Relaxed point defects in Hf3ZrO8 (P1)

Each is one defect in a periodic cell, named by the atoms that it adds and removes. Nearby atoms may have rearranged, and its site needn't be the most stable one. Unless it was free, the lattice is the bulk crystal's, which may come from another functional.

One Zr vacancy (Hf24O64Zr7, charge -4), loosely relaxed in r2SCAN:
95
Lattice="-0.0023 -0.0165 10.5124 10.0809 -0.0064 5.2557 -0.0294 10.1297 5.2562" pbc="T T T"
Hf 0.046 0.016 0.071
O 0.881 0.784 1.684
Hf 0.061 2.45 2.271
O 1.653 3.335 3.17
O 4.234 1.403 3.836
O 6.775 0.67 4.402
O 1.681 5.817 4.424
O 1.574 0.877 4.459
Hf 2.674 2.487 4.831
Hf 0.026 0.012 5.212
Hf 4.982 0.03 5.177
Hf 0 5.044 5.246
Hf 5.011 5.081 5.277
O 1.018 3.282 5.816
O 6.052 3.277 5.794
O 0.962 8.283 5.775
O 3.614 1.289 6.312
O 8.614 1.274 6.284
O 3.633 6.336 6.311
O 3.698 3.815 6.507
O 5.978 0.724 6.992
O 0.905 5.7 7.03
O 6.002 5.808 7.017
O 0.926 0.692 7.057
Hf 0.003 2.527 7.531
Hf 5.003 2.531 7.531
Hf 0.007 7.578 7.526
Hf 4.944 7.684 7.536
Zr 2.68 0.02 7.845
Zr 7.697 0.008 7.844
Zr 2.645 5.081 7.894
Zr 7.701 5.065 7.872
O 1.696 3.186 8.407
O 6.695 3.231 8.416
O 1.681 7.898 8.428
O 6.73 8.278 8.409
O 4.039 1.277 8.878
O 9.034 1.273 8.907
O 4.069 6.3 8.93
O 9.091 6.334 8.909
O 4.059 3.778 9.149
O 9.043 3.797 9.181
O 4.154 8.781 9.16
O 1.72 0.687 9.649
O 6.697 0.722 9.634
O 1.736 5.628 9.736
O 6.714 5.785 9.662
Hf 2.699 7.629 10.089
Hf 7.722 7.613 10.149
Hf 2.694 2.515 10.188
Hf 7.7 2.521 10.168
Hf 4.998 -0.013 10.536
Hf -0.006 5.033 10.53
Hf 5.017 5.065 10.521
O 0.998 3.249 11.043
O 6.075 3.318 11.07
O 6.076 8.321 11.08
O 1.023 8.351 11.05
O 3.85 1.401 11.41
O 8.721 1.272 11.52
O 8.693 6.322 11.523
O 3.678 6.38 11.553
O 3.674 8.895 11.709
O 8.697 8.864 11.728
O 3.661 3.841 11.765
O 8.721 3.778 11.771
O 6.059 0.714 12.276
O 0.959 5.807 12.278
O 5.997 5.8 12.287
Hf 4.972 2.473 12.806
Hf -0.007 7.614 12.789
Hf 5.02 7.643 12.765
Zr 7.694 5.044 13.128
Zr 2.685 5.123 13.155
O 6.716 3.202 13.671
O 1.698 8.271 13.67
O 6.724 8.273 13.684
O 9.111 1.269 14.194
O 9.091 6.306 14.186
O 4.066 6.393 14.22
O 4.075 8.895 14.306
O 9.092 3.776 14.398
O 4.034 3.868 14.369
O 9.101 8.849 14.364
O 6.718 5.76 14.924
Hf 7.713 2.504 15.414
Hf 7.729 7.594 15.421
Hf 2.711 7.661 15.457
O 6.103 8.33 16.33
O 8.707 6.329 16.795
O 3.723 8.815 16.86
O 8.734 3.775 17.021
O 8.721 8.84 16.991
Zr 7.714 10.105 18.389
O 9.102 8.835 19.619

One Zr vacancy (Hf24O64Zr7, charge -2, atomic moments summing to 1.7 μB), loosely relaxed in r2SCAN:
95
Lattice="-0.0023 -0.0165 10.5124 10.0809 -0.0064 5.2557 -0.0294 10.1297 5.2562" pbc="T T T"
O 0.691 0.715 1.763
Hf -0.003 2.602 2.342
O 1.663 3.319 3.167
O 4.259 1.403 3.849
O 6.814 0.659 4.42
O 1.599 0.844 4.415
O 1.672 5.828 4.41
Hf 2.692 2.466 4.841
Hf 0.044 0.027 5.215
Hf 5.004 0.036 5.187
Hf 0.007 5.037 5.239
Hf 5.017 5.077 5.27
O 1.017 3.262 5.796
O 6.064 3.287 5.798
O 0.978 8.3 5.831
O 8.769 1.248 6.279
O 3.641 1.281 6.32
O 3.632 6.336 6.309
O 3.695 3.811 6.5
O 0.957 0.715 7.049
O 6.043 0.763 6.977
O 0.889 5.674 7.016
O 5.986 5.82 7.016
Hf 0.012 2.539 7.518
Hf 5.014 2.539 7.534
Hf 4.942 7.689 7.54
Zr 2.694 0.03 7.859
Zr 7.718 0.007 7.859
Zr 2.668 5.097 7.858
Zr 7.666 5.086 7.876
O 1.677 3.238 8.432
O 6.695 3.246 8.432
O 1.751 7.659 8.397
O 6.715 8.286 8.41
O 4.041 1.289 8.89
O 9.035 1.293 8.913
O 9.088 6.332 8.898
O 4.083 6.307 8.955
O 4.049 3.802 9.141
O 9.063 3.79 9.149
O 4.11 8.804 9.163
O 6.705 0.71 9.64
O 1.711 0.702 9.704
O 1.685 5.778 9.689
O 6.726 5.775 9.67
Hf 7.692 7.606 10.139
Hf 2.704 2.546 10.186
Hf 7.693 2.515 10.177
Hf 2.782 7.646 10.191
Hf 4.991 -0.001 10.549
Hf 5.027 5.06 10.524
O 1.055 8.363 11.029
O 1.002 3.266 11.073
O 6.065 3.308 11.082
O 6.052 8.313 11.074
O 3.809 1.398 11.434
O 8.725 1.264 11.52
O 8.691 6.323 11.523
O 3.682 6.379 11.569
O 8.672 8.847 11.693
O 3.696 8.903 11.745
O 8.714 3.776 11.752
O 3.654 3.851 11.754
O 0.967 5.796 12.247
O 6.048 0.724 12.281
O 5.998 5.801 12.291
Hf 9.987 7.529 12.731
Hf 4.961 2.475 12.804
Hf 0.005 7.595 12.77
Hf 5.043 7.641 12.792
Zr 7.676 5.019 13.127
Zr 2.691 5.12 13.164
O 6.716 3.189 13.69
O 1.672 8.304 13.696
O 6.749 8.288 13.685
O 9.12 1.249 14.164
O 9.077 6.292 14.18
O 4.065 6.394 14.223
O 9.154 8.839 14.334
O 4.077 8.898 14.323
O 9.079 3.761 14.404
O 4.024 3.862 14.369
O 6.714 5.773 14.92
Hf 7.701 2.484 15.401
Hf 7.723 7.599 15.424
Hf 2.723 7.659 15.451
Hf -0.018 10.063 15.695
Hf 10.022 5.024 15.78
O 6.101 8.34 16.335
O 8.701 6.32 16.785
O 3.71 8.817 16.873
O 8.714 3.779 17.021
O 8.741 8.833 16.978
Zr 7.703 10.104 18.355
O 9.093 8.814 19.599

One Zr vacancy (Hf24O64Zr7), loosely relaxed in r2SCAN:
95
Lattice="-0.0023 -0.0165 10.5124 10.0809 -0.0064 5.2557 -0.0294 10.1297 5.2562" pbc="T T T"
O 0.773 0.76 1.725
Hf 0.035 2.537 2.31
O 1.661 3.305 3.2
O 4.228 1.339 3.88
O 6.78 0.669 4.436
O 1.656 5.816 4.388
O 1.581 0.873 4.481
Hf 2.727 2.497 4.878
Hf 0.008 5.033 5.227
Hf 5.022 5.036 5.245
Hf 5.02 0.057 5.291
Hf -0.005 10.1 5.256
O 6.052 3.25 5.811
O 1.041 3.282 5.829
O 0.997 8.312 5.911
O 8.674 1.227 6.281
O 3.633 6.283 6.274
O 3.631 1.265 6.353
O 3.689 3.779 6.496
O 0.941 0.7 7.03
O 6.002 0.73 6.998
O 0.96 5.823 6.997
O 5.993 5.772 6.996
Hf 4.99 7.585 7.414
Hf -0.005 2.521 7.556
Hf 5.01 2.539 7.559
Zr 2.678 0.015 7.884
Zr 7.72 0.009 7.879
Zr 7.696 5.037 7.861
Zr 2.669 5.063 7.86
O 6.701 3.22 8.443
O 1.663 3.259 8.441
O 6.63 8.308 8.416
O 2.566 8.901 8.75
O 4.046 1.278 8.91
O 9.06 1.27 8.94
O 9.07 6.317 8.884
O 4.008 6.359 8.933
O 3.983 8.816 9.045
O 4.048 3.804 9.142
O 9.068 3.781 9.161
O 6.717 0.695 9.64
O 6.7 5.775 9.636
O 1.591 5.907 9.58
O 1.689 0.718 9.663
Hf 7.642 7.603 10.102
Hf 2.707 2.52 10.207
Hf 7.705 2.513 10.182
Hf 2.658 7.512 10.319
Hf 10.056 0.003 10.49
Hf 5.045 5.033 10.53
O 0.969 8.335 11.006
O 5.967 8.318 11.015
O 1.036 3.313 11.078
O 6.081 3.303 11.104
O 3.801 1.349 11.443
O 8.703 1.265 11.547
O 8.686 6.326 11.496
O 3.711 6.317 11.588
O 8.617 8.824 11.668
O 3.639 8.858 11.723
O 3.669 3.805 11.76
O 8.746 3.778 11.762
O 1.02 5.855 12.204
O 6.035 0.692 12.276
O 6.023 5.815 12.267
Hf 9.875 7.514 12.659
Hf 4.956 2.426 12.805
Hf 5.031 7.617 12.8
Zr 7.728 -0.018 13.118
Zr 7.647 4.972 13.125
Zr 2.68 5.078 13.157
O 6.706 3.161 13.693
O 1.634 8.305 13.708
O 6.753 8.276 13.651
O 9.04 6.275 14.133
O 9.111 1.243 14.192
O 4.051 6.36 14.207
O 9.189 8.812 14.287
O 4.063 8.875 14.302
O 4.041 3.813 14.363
O 9.084 3.754 14.405
O 6.705 5.748 14.909
Hf 7.716 2.499 15.424
Hf 2.702 7.628 15.436
Hf 7.733 7.557 15.387
Hf 10.05 5.03 15.756
Hf 4.96 10.1 15.789
O 6.107 8.287 16.287
O 8.712 6.305 16.768
O 3.74 8.757 16.837
O 8.732 3.755 17.015
O 8.698 8.835 16.965
Hf 10.044 7.586 18.042
O 9.056 8.81 19.608

One Zr vacancy (Hf24O64Zr7, charge +2), loosely relaxed in r2SCAN:
95
Lattice="-0.0023 -0.0165 10.5124 10.0809 -0.0064 5.2557 -0.0294 10.1297 5.2562" pbc="T T T"
O 0.06 0.886 1.29
Hf 0.002 2.685 2.367
O 1.714 3.203 3.22
O 4.287 1.38 3.902
O 1.822 0.509 4.364
O 6.822 0.673 4.439
O 1.647 5.827 4.369
Hf 2.826 2.528 4.915
Hf 0.034 5.005 5.245
Hf 5.06 0.052 5.277
Hf 5.049 5.038 5.259
O 1.063 3.215 5.789
O 6.109 3.274 5.82
O 1.078 8.312 6.042
O 3.634 6.269 6.286
O 3.682 1.251 6.353
O 8.701 1.246 6.468
O 3.715 3.762 6.492
O 1.013 0.723 6.941
O 6.086 0.736 6.98
O 0.951 5.79 6.989
O 6 5.8 6.995
Hf 4.986 7.587 7.425
Hf 0.039 2.5 7.548
Hf 5.069 2.533 7.557
Zr 2.737 0.054 7.893
Zr 7.681 5.03 7.855
Zr 2.673 5.076 7.872
O 6.753 3.195 8.453
O 1.683 3.28 8.455
O 6.517 8.379 8.459
O 2.323 9.702 8.678
O 4.115 1.289 8.916
O 9.053 6.28 8.869
O 9.22 1.242 9.005
O 3.996 6.47 8.952
O 4.074 3.848 9.134
O 9.094 3.771 9.141
O 3.57 9.007 9.204
O 6.682 5.763 9.615
O 1.588 5.945 9.558
O 6.773 0.672 9.657
O 1.76 0.774 9.675
Hf 7.578 7.572 10.111
Hf 7.737 2.495 10.205
Hf 2.735 2.564 10.208
Hf 2.69 7.485 10.369
Hf -0.01 5.023 10.472
Hf 5.066 5.024 10.554
O 0.998 8.326 11.046
O 5.89 8.282 10.991
O 1.084 3.346 11.136
O 6.125 3.315 11.11
O 3.784 1.351 11.455
O 8.667 6.288 11.476
O 8.703 1.238 11.59
O 3.686 6.297 11.606
O 8.627 8.807 11.574
O 8.784 3.748 11.758
O 3.708 3.804 11.775
O 3.624 8.825 11.82
O 1.031 5.851 12.22
O 6.022 0.696 12.259
O 6.024 5.816 12.273
Hf 9.825 7.48 12.645
Hf 4.961 2.411 12.803
Hf 5.026 7.6 12.823
Zr 7.693 -0.009 13.121
Zr 7.655 4.944 13.099
Zr 2.685 5.048 13.165
Zr 7.715 10.089 13.206
O 6.759 8.266 13.636
O 6.732 3.135 13.697
O 1.415 8.505 13.93
O 9.024 6.239 14.114
O 9.165 1.17 14.208
O 4.036 6.359 14.212
O 9.205 8.778 14.275
O 4.022 8.863 14.345
O 9.107 3.716 14.397
O 4.046 3.831 14.392
O 6.705 5.733 14.891
Hf 7.723 2.484 15.369
Hf 7.713 7.521 15.376
Hf 0.175 9.734 15.386
Hf 2.741 7.599 15.476
Hf 4.957 10.106 15.808
Hf 9.988 10.075 15.813
O 6.088 8.271 16.27
O 8.728 6.299 16.746
O 3.728 8.768 16.899
O 8.695 8.827 16.922
O 8.758 3.779 17.003
Hf 10.01 7.526 18.002
O 8.938 8.715 19.493

One Zr vacancy (Hf24O64Zr7, charge +4), loosely relaxed in r2SCAN:
95
Lattice="-0.0023 -0.0165 10.5124 10.0809 -0.0064 5.2557 -0.0294 10.1297 5.2562" pbc="T T T"
Hf 0.027 2.53 2.226
O 1.571 3.16 3.386
O 2.69 0.824 3.684
O 4.034 0.934 3.696
O 3.992 3.587 3.949
O 1.545 5.787 4.219
O 6.618 0.737 4.389
Hf 2.576 2.574 5.158
Hf 4.942 5.01 5.222
O 6.031 3.274 5.874
O 1.036 3.479 5.974
O 1.069 8.432 5.956
O 3.762 1.247 6.273
O 8.694 1.213 6.347
O 3.641 6.542 6.287
O 1.214 1.024 6.496
O 3.619 3.84 6.541
O 1.022 5.919 6.871
O 5.946 5.698 7.037
O 6.065 0.704 7.08
Hf 5.096 7.426 7.549
Hf -0.003 2.524 7.595
Hf 4.998 2.537 7.603
Zr 7.688 4.976 7.889
Zr 2.61 5.106 7.937
O 6.696 3.183 8.501
O 6.65 8.305 8.467
O 1.533 3.415 8.649
O 4.047 1.164 8.896
O 9.384 1.195 8.939
O 9.036 6.307 8.865
O 3.926 6.359 9.018
O 2.77 8.9 9.023
O 4.119 8.901 8.972
O 4.004 3.744 9.149
O 1.498 0.814 9.245
O 9.031 3.771 9.178
O 1.351 6.176 9.381
O 6.657 5.776 9.624
O 6.941 0.679 9.667
Hf 7.679 7.564 10.137
Hf 7.742 2.512 10.221
Hf 2.445 2.384 10.298
Hf 5.041 4.929 10.492
Hf 10.023 5.044 10.494
Hf 2.461 7.319 10.601
Hf 5.119 10.036 10.714
O 6.112 3.234 11.138
O 6.053 8.268 11.13
O 0.974 8.578 11.125
O 1.242 3.787 11.322
O 3.75 1.061 11.468
O 8.696 6.317 11.509
O 1.141 1.293 11.623
O 8.733 1.262 11.641
O 3.703 6.084 11.587
O 8.7 8.815 11.7
O 3.725 3.507 11.794
O 8.743 3.757 11.806
O 3.685 8.709 11.761
O 1.206 6.204 12.026
O 6.066 0.685 12.184
O 6.021 5.746 12.26
Hf 9.929 7.47 12.704
Hf 5.087 2.363 12.784
Hf 5.021 7.451 12.869
Zr 2.572 4.821 13.048
Zr 2.649 10.101 13.05
Zr 7.622 4.94 13.134
Zr 7.779 10.104 13.131
Zr 7.668 -0.001 13.18
O 1.533 8.393 13.712
O 6.671 3.164 13.751
O 6.629 8.357 13.759
O 8.898 6.279 14.111
O 9.038 1.25 14.219
O 3.947 6.152 14.158
O 9.176 8.756 14.322
O 3.964 8.705 14.38
O 9.035 3.754 14.466
O 6.592 5.778 14.916
Hf 2.504 7.478 15.304
Hf 7.634 7.524 15.378
Hf 7.674 2.49 15.487
Hf 5.122 10.003 15.577
Hf 9.995 5.096 15.704
Hf -0.004 10.11 15.748
Hf 9.854 10.081 15.822
O 5.916 8.225 16.342
O 8.707 6.31 16.768
O 8.597 8.855 16.943
O 3.561 9.725 16.882
O 8.76 3.754 17.007
Hf 9.961 7.618 18.049
O 9.041 8.826 19.616

One Zr vacancy (Hf24O64Zr7, charge -3, atomic moments summing to 0.9 μB), loosely relaxed in r2SCAN:
95
Lattice="-0.0023 -0.0165 10.5124 10.0809 -0.0064 5.2557 -0.0294 10.1297 5.2562" pbc="T T T"
O 0.673 0.689 1.781
Hf -0.005 2.594 2.347
O 1.669 3.319 3.162
O 4.253 1.41 3.846
O 6.808 0.666 4.422
O 1.585 0.866 4.43
O 1.682 5.818 4.418
Hf 2.691 2.481 4.843
Hf 0.04 0.016 5.213
Hf 4.992 0.032 5.182
Hf 0.004 5.051 5.251
Hf 5.012 5.086 5.275
O 1.015 3.272 5.801
O 6.064 3.289 5.796
O 0.959 8.291 5.769
O 8.76 1.249 6.28
O 3.635 1.288 6.318
O 3.632 6.344 6.314
O 3.696 3.817 6.5
O 6.034 0.757 6.982
O 0.899 5.685 7.026
O 5.995 5.826 7.012
O 0.945 0.696 7.054
Hf 0.007 2.529 7.514
Hf 5.013 2.542 7.532
Hf 0.001 7.568 7.522
Hf 4.935 7.699 7.538
Zr 2.693 0.025 7.85
Zr 7.714 -0.006 7.854
Zr 2.648 5.094 7.894
Zr 7.677 5.09 7.871
O 1.694 3.181 8.411
O 6.703 3.246 8.423
O 1.702 7.838 8.406
O 6.723 8.281 8.412
O 4.039 1.286 8.886
O 9.024 1.293 8.912
O 4.078 6.31 8.939
O 9.087 6.334 8.909
O 4.07 3.792 9.136
O 9.069 3.795 9.155
O 4.144 8.797 9.162
O 6.697 0.72 9.641
O 1.719 0.684 9.711
O 1.749 5.596 9.749
O 6.718 5.777 9.667
Hf 2.709 7.632 10.091
Hf 7.69 2.52 10.174
Hf 2.702 2.551 10.182
Hf 7.705 7.604 10.156
Hf 4.988 0.002 10.54
Hf -0.002 5.021 10.521
Hf 5.014 5.073 10.524
O 1.027 8.342 11.038
O 0.984 3.201 11.079
O 6.062 3.312 11.078
O 6.062 8.319 11.08
O 3.815 1.406 11.428
O 8.723 1.264 11.515
O 8.694 6.321 11.528
O 3.674 6.391 11.562
O 3.68 8.908 11.721
O 8.683 8.852 11.703
O 8.713 3.777 11.754
O 3.653 3.852 11.754
O 6.044 0.725 12.282
O 0.953 5.783 12.279
O 5.999 5.802 12.288
Hf 4.967 2.483 12.805
Hf 0.001 7.595 12.772
Hf 5.023 7.645 12.771
Zr 7.698 5.045 13.127
Zr 2.696 5.133 13.156
O 6.725 3.195 13.686
O 1.686 8.288 13.676
O 6.733 8.281 13.685
O 9.116 1.249 14.164
O 9.098 6.301 14.187
O 4.07 6.398 14.226
O 4.075 8.901 14.311
O 9.094 3.762 14.398
O 4.03 3.869 14.365
O 9.116 8.852 14.358
O 6.72 5.767 14.92
Hf 7.707 2.494 15.4
Hf 7.726 7.593 15.425
Hf 2.718 7.662 15.455
Hf -0.019 10.06 15.698
O 6.104 8.347 16.334
O 8.711 6.321 16.787
O 3.712 8.827 16.86
O 8.717 3.776 17.026
O 8.731 8.835 16.987
Zr 7.696 10.099 18.361
O 9.09 8.817 19.598

One Zr vacancy (Hf24O64Zr7, charge -1, atomic moments summing to 0.9 μB), loosely relaxed in r2SCAN:
95
Lattice="-0.0023 -0.0165 10.5124 10.0809 -0.0064 5.2557 -0.0294 10.1297 5.2562" pbc="T T T"
Hf 0.041 0.017 0.073
O 0.911 0.834 1.641
Hf 0.064 2.467 2.257
O 1.644 3.31 3.212
O 4.231 1.353 3.878
O 6.777 0.656 4.424
O 1.652 5.819 4.397
O 1.62 0.809 4.474
Hf 2.727 2.493 4.864
Hf 0.012 5.004 5.223
Hf 5.017 5.034 5.245
Hf 5.03 0.071 5.28
O 6.047 3.248 5.813
O 1.033 3.253 5.823
O 0.996 8.312 5.927
O 8.62 1.255 6.313
O 3.629 6.282 6.273
O 3.624 1.271 6.352
O 3.686 3.78 6.498
O 0.932 0.693 7.025
O 5.984 0.719 7.006
O 0.952 5.809 7.001
O 5.991 5.766 6.999
Hf 4.994 7.58 7.412
Hf 0.004 2.515 7.561
Hf 4.998 2.534 7.561
Zr 2.671 0.017 7.878
Zr 7.718 0.025 7.871
Zr 7.702 5.021 7.864
Zr 2.662 5.054 7.864
O 6.694 3.209 8.441
O 1.668 3.257 8.444
O 6.624 8.31 8.411
O 2.54 9.015 8.759
O 4.049 1.269 8.907
O 9.088 1.258 8.947
O 9.066 6.313 8.877
O 3.997 6.361 8.923
O 3.949 8.83 9.073
O 4.039 3.798 9.155
O 9.038 3.783 9.175
O 1.691 0.715 9.629
O 6.726 0.692 9.639
O 6.69 5.782 9.632
O 1.582 5.937 9.571
Hf 7.649 7.607 10.094
Hf 2.697 2.496 10.217
Hf 7.707 2.51 10.186
Hf 2.671 7.526 10.311
Hf 10.052 -0.003 10.499
Hf 5.044 5.029 10.532
O 0.974 8.334 11.013
O 5.963 8.312 11.005
O 6.096 3.318 11.104
O 1.048 3.351 11.062
O 3.833 1.354 11.429
O 8.684 6.32 11.481
O 8.704 1.265 11.555
O 3.699 6.318 11.58
O 8.62 8.834 11.672
O 3.641 8.857 11.725
O 3.675 3.803 11.773
O 8.754 3.774 11.778
O 1.011 5.858 12.211
O 6.049 0.684 12.269
O 6.015 5.816 12.271
Hf 9.866 7.5 12.651
Hf 4.958 2.415 12.812
Hf 5.029 7.62 12.797
Zr 7.736 -0.012 13.14
Zr 7.636 4.956 13.125
Zr 2.664 5.068 13.159
O 6.753 8.277 13.644
O 6.701 3.16 13.694
O 1.641 8.295 13.706
O 9.025 6.27 14.125
O 9.116 1.25 14.215
O 4.044 6.36 14.202
O 9.198 8.805 14.283
O 4.062 8.87 14.307
O 4.033 3.821 14.369
O 9.08 3.755 14.411
O 6.699 5.746 14.91
Hf 7.716 2.486 15.437
Hf 2.695 7.632 15.438
Hf 7.734 7.559 15.38
Hf 10.049 5.037 15.757
Hf 4.969 10.097 15.789
O 6.101 8.269 16.277
O 8.707 6.311 16.765
O 3.741 8.755 16.849
O 8.74 3.762 17.011
O 8.693 8.835 16.959
Hf 10.04 7.594 18.048
O 9.061 8.809 19.607

One Zr vacancy (Hf24O64Zr7, charge +1, atomic moments summing to 0.9 μB), loosely relaxed in r2SCAN:
95
Lattice="-0.0023 -0.0165 10.5124 10.0809 -0.0064 5.2557 -0.0294 10.1297 5.2562" pbc="T T T"
O 0.026 0.941 1.246
Hf 0 2.703 2.369
O 1.714 3.244 3.215
O 4.223 1.378 3.863
O 1.69 0.717 4.405
O 6.786 0.657 4.414
O 1.667 5.822 4.381
Hf 2.842 2.581 4.912
Hf 0.044 5.006 5.249
Hf 5.056 5.071 5.303
O 1.073 3.233 5.806
O 6.109 3.282 5.816
O 1.089 8.299 6.052
O 3.658 1.244 6.314
O 3.634 6.296 6.326
O 8.656 1.242 6.452
O 3.729 3.767 6.501
O 0.987 0.71 6.975
O 6.072 0.717 6.971
O 0.948 5.782 6.994
O 6.01 5.822 7.023
Hf 0.027 2.488 7.549
Hf 5.08 2.496 7.541
Hf 4.917 7.661 7.549
Zr 2.733 0.045 7.872
Zr 2.669 5.05 7.88
Zr 7.677 5.046 7.853
O 6.751 3.193 8.44
O 6.625 8.309 8.434
O 1.664 3.275 8.467
O 1.783 10.024 8.584
O 4.099 1.265 8.893
O 9.083 6.277 8.869
O 9.193 1.229 8.971
O 4.025 6.301 8.95
O 4.072 3.783 9.145
O 9.097 3.764 9.15
O 3.962 8.774 9.178
O 1.585 6.009 9.534
O 6.713 5.74 9.646
O 6.758 0.673 9.652
O 1.766 0.759 9.682
Hf 7.614 7.561 10.118
Hf 2.733 2.548 10.207
Hf 7.73 2.489 10.192
Hf 2.788 7.558 10.282
Hf 4.965 10.112 10.438
Hf 0.012 5.039 10.461
Hf 5.059 5.009 10.535
O 1.055 8.363 11.023
O 6.121 3.289 11.097
O 1.095 3.361 11.132
O 5.989 8.269 11.054
O 3.799 1.357 11.443
O 8.682 6.286 11.496
O 8.698 1.222 11.569
O 3.7 6.325 11.578
O 8.668 8.805 11.605
O 8.778 3.738 11.758
O 3.711 3.812 11.78
O 3.656 8.842 11.791
O 1.038 5.844 12.222
O 6.019 0.681 12.271
O 6.012 5.782 12.287
Hf 9.841 7.47 12.68
Hf 4.96 2.41 12.803
Hf 5.041 7.597 12.809
Zr 7.656 4.938 13.106
Zr 2.705 5.072 13.157
Zr 7.681 10.074 13.187
O 6.731 3.126 13.689
O 6.743 8.251 13.669
O 1.447 8.485 13.928
O 9.015 6.229 14.122
O 9.145 1.168 14.205
O 4.049 6.369 14.224
O 9.145 8.755 14.317
O 4.031 8.86 14.33
O 9.101 3.71 14.408
O 4.07 3.858 14.397
O 6.707 5.725 14.907
Hf 7.708 2.468 15.362
Hf 7.68 7.518 15.413
Hf 0.192 9.721 15.414
Hf 2.765 7.602 15.483
Hf 4.957 10.093 15.808
Hf 9.963 10.054 15.794
O 6.074 8.29 16.314
O 8.748 6.299 16.745
O 3.711 8.792 16.886
O 8.715 8.808 16.948
O 8.768 3.786 17.009
Hf 10.045 7.528 17.996
Zr 7.666 10.094 18.38
O 8.984 8.717 19.512

One Zr vacancy (Hf24O64Zr7, charge +3, atomic moments summing to 0.9 μB), loosely relaxed in r2SCAN:
95
Lattice="-0.0023 -0.0165 10.5124 10.0809 -0.0064 5.2557 -0.0294 10.1297 5.2562" pbc="T T T"
O 0.074 0.875 1.293
Hf 0.004 2.674 2.367
O 1.711 3.2 3.223
O 4.285 1.367 3.9
O 1.816 0.492 4.341
O 6.819 0.681 4.435
O 1.643 5.83 4.355
Hf 2.826 2.52 4.912
Hf 0.031 4.999 5.247
Hf 5.063 0.047 5.281
Hf 5.033 5.045 5.258
O 1.064 3.216 5.792
O 6.111 3.297 5.825
O 1.14 8.337 6.063
O 3.631 6.299 6.296
O 3.684 1.249 6.356
O 8.715 1.24 6.455
O 3.711 3.77 6.488
O 1.013 0.719 6.932
O 6.096 0.748 6.974
O 0.954 5.793 6.981
O 5.998 5.806 7.009
Hf 0.038 2.5 7.545
Hf 5.074 2.545 7.548
Hf 5.017 7.527 7.522
Zr 2.739 0.051 7.888
Zr 7.689 5.023 7.861
Zr 2.664 5.067 7.871
O 6.75 3.202 8.46
O 1.68 3.28 8.458
O 6.522 8.385 8.476
O 2.313 9.696 8.66
O 4.128 1.293 8.913
O 9.057 6.279 8.869
O 9.215 1.242 9.004
O 3.99 6.453 8.981
O 4.072 3.847 9.132
O 9.096 3.771 9.139
O 3.532 8.989 9.203
O 1.572 5.944 9.546
O 6.786 0.687 9.648
O 6.68 5.774 9.613
O 1.763 0.778 9.66
Hf 7.597 7.57 10.126
Hf 7.746 2.505 10.207
Hf 2.728 2.566 10.203
Hf 2.661 7.463 10.396
Hf 5.017 0.051 10.504
Hf -0.016 5.019 10.474
Hf 5.075 5.009 10.557
O 5.91 8.287 11.006
O 6.13 3.309 11.115
O 1.089 3.358 11.142
O 0.977 8.335 11.052
O 3.772 1.334 11.454
O 8.681 6.289 11.479
O 8.705 1.241 11.593
O 3.694 6.279 11.608
O 8.654 8.8 11.576
O 3.714 3.784 11.772
O 8.785 3.751 11.756
O 3.627 8.813 11.825
O 6.03 0.707 12.24
O 1.046 5.879 12.203
O 6.034 5.822 12.27
Hf 9.85 7.482 12.65
Hf 4.966 2.406 12.816
Hf 5.028 7.594 12.824
Zr 7.693 0.007 13.128
Zr 7.653 4.939 13.097
Zr 2.682 5.024 13.147
Zr 7.728 10.091 13.19
O 6.728 3.137 13.703
O 6.74 8.285 13.659
O 1.406 8.496 13.927
O 9.005 6.257 14.12
O 9.173 1.172 14.209
O 4.024 6.347 14.198
O 9.194 8.772 14.273
O 9.103 3.723 14.397
O 4.048 3.825 14.392
O 4.008 8.86 14.365
O 6.688 5.749 14.893
Hf 7.723 2.488 15.378
Hf 7.707 7.511 15.359
Hf 2.713 7.554 15.427
Hf 0.185 9.739 15.38
Hf 9.977 10.075 15.808
O 6.006 8.278 16.3
O 8.718 6.295 16.745
O 3.809 8.783 16.886
O 8.642 8.822 16.9
O 8.76 3.775 17.006
Hf 9.986 7.528 17.992
O 8.939 8.722 19.488
